Relaxed point defects in GeNaSr5Se5 (Pm)

Each is one defect in a periodic cell, named by the atoms that it adds and removes. Nearby atoms may have rearranged, and its site needn't be the most stable one. Unless it was free, the lattice is the bulk crystal's, which may come from another functional.

One Se vacancy (Ge8Na8Se39Sr40), relaxed in r2SCAN:
95
Lattice="-7.6354 0 10.7946 -0.0458 0 -21.6484 -15.2708 -17.5367 21.5892" pbc="T T T"
Se -3.889 -2.229 -13.57
Na -6.232 -2.532 -11.892
Sr -6.326 -6.536 -11.761
Se -5.01 -4.316 -9.913
Sr -7.555 -4.27 -8.148
Sr -3.904 -2.096 -8.083
Se -10.161 -8.77 -6.392
Se -6.343 -6.556 -6.388
Se -10.167 -4.286 -6.43
Se -6.387 -2.143 -6.218
Sr -8.889 -6.565 -4.58
Sr -5.087 -4.376 -4.522
Sr -8.975 -2.211 -4.447
Sr -5.111 -0.001 -4.371
Se -11.408 -10.972 -2.762
Se -11.416 -6.561 -2.759
Se -7.644 -4.42 -2.766
Se -3.865 -2.221 -2.74
Na -13.844 -14.967 -1.111
Na -6.203 -2.544 -1.066
Sr -13.955 -10.994 -0.97
Sr -10.124 -8.765 -0.955
Sr -10.153 -4.271 -0.99
Sr -6.306 -6.538 -0.94
Ge -8.682 -1.296 0.54
Se -12.679 -8.768 0.832
Se -12.625 -13.21 0.876
Se -8.847 -6.477 0.856
Se -4.984 -4.323 0.907
Sr -15.185 -13.282 2.631
Sr -11.399 -10.991 2.636
Sr -15.239 -8.774 2.607
Sr -11.405 -6.542 2.637
Sr -7.538 -4.257 2.669
Sr -3.895 -2.088 2.721
Na -15.399 -17.534 3.2
Se -17.794 -13.248 4.36
Se -13.967 -10.997 4.41
Se -10.14 -8.767 4.437
Se -6.321 -6.551 4.434
Se -10.141 -4.289 4.406
Se -17.926 -17.531 4.557
Se -14 -15.386 4.582
Se -6.368 -2.147 4.602
Sr -16.517 -10.973 6.21
Sr -12.689 -8.771 6.244
Sr -8.862 -6.563 6.247
Sr -16.596 -15.324 6.347
Sr -12.709 -13.164 6.27
Sr -5.067 -4.375 6.297
Sr -8.949 -2.203 6.391
Se -19.144 -15.294 8.013
Se -15.251 -13.117 8.023
Se -15.224 -8.768 8.04
Se -11.389 -10.995 8.067
Se -11.392 -6.567 8.067
Se -7.62 -4.417 8.066
Ge -15.504 -17.524 9.249
Na -18.615 -17.53 9.727
Na -13.744 -15.009 9.659
Sr -17.769 -13.257 9.797
Sr -10.134 -4.275 9.83
Sr -13.938 -10.992 9.856
Sr -10.099 -8.771 9.87
Ge -21.755 -17.496 11.345
Ge -16.293 -16.209 11.32
Ge -8.68 -1.257 11.319
Se -12.614 -13.206 11.684
Se -16.478 -11.053 11.65
Se -12.656 -8.766 11.652
Se -8.823 -6.48 11.682
Sr -15.217 -8.765 13.431
Sr -19.167 -15.443 13.489
Sr -15.169 -13.277 13.454
Sr -11.38 -10.991 13.454
Sr -11.383 -6.544 13.459
Na -15.387 -17.532 14.039
Se -17.776 -13.255 15.207
Se -13.954 -10.983 15.224
Se -17.914 -17.518 15.42
Se -14.012 -15.377 15.4
Sr -16.495 -10.969 17.037
Sr -12.694 -13.153 17.084
Sr -12.666 -8.767 17.065
Sr -16.577 -15.331 17.197
Se -15.256 -13.111 18.853
Se -15.2 -8.768 18.867
Ge -15.523 -17.489 20.042
Na -18.616 -17.379 20.44
Sr -17.758 -13.278 20.627
Ge -16.311 -16.182 22.123
Ge -21.708 -17.521 22.188
Se -16.458 -11.069 22.465
Sr -19.167 -15.441 24.298
Sr -20.342 -17.529 28.021
